Relaxed surfaces of CrLiTe2O6 (P3)

Miller indices refer to the conventional cell with roughly a = 5.5 Å, c = 5.2 Å. A slab's termination, or an adsorbate's site, needn't be the most stable one. Unless it was free, the lattice is the bulk crystal's, which may come from another functional.

A (0001) slab (4 Cr, 4 Li, 24 O and 8 Te atoms), relaxed in r2SCAN with the first 16 atoms held:
40
Lattice="5.5164 0 0 -0.0002 9.5567 0 0 0 24.2343" pbc="T T F"
O 4.096 0.664 10.467
O 1.284 0.898 10.467
O 2.892 3.216 10.467
O 1.338 5.442 10.467
O 4.042 5.676 10.467
O 0.134 7.995 10.467
Li 0 0 11.892
Li 2.758 4.779 11.892
Te 0 3.185 12.343
Te 2.758 7.963 12.343
O 5.332 1.558 13.246
O 1.501 3.84 13.245
O 4.201 4.16 13.246
O 2.573 6.337 13.246
O 4.259 8.618 13.245
O 1.443 8.938 13.246
Te 5.515 3.185 7.256
Te 2.757 7.964 7.256
O 5.175 1.583 8.107
O 1.558 3.694 8.104
O 4.299 4.282 8.107
O 2.417 6.361 8.107
O 4.316 8.472 8.104
O 1.541 9.061 8.107
Cr 0 0 9.251
Cr 2.758 4.778 9.251
Te 2.758 1.593 9.514
Te -0.001 6.371 9.514
Cr 0 -0.001 14.451
Cr 2.759 4.778 14.451
Te 2.759 1.592 14.781
Te 0 6.371 14.781
O 4.124 0.678 15.707
O 1.284 0.867 15.707
O 2.867 3.232 15.706
O 1.365 5.457 15.707
O 4.042 5.646 15.707
O 0.109 8.011 15.706
Li 0.001 -0.001 16.829
Li 2.759 4.778 16.829
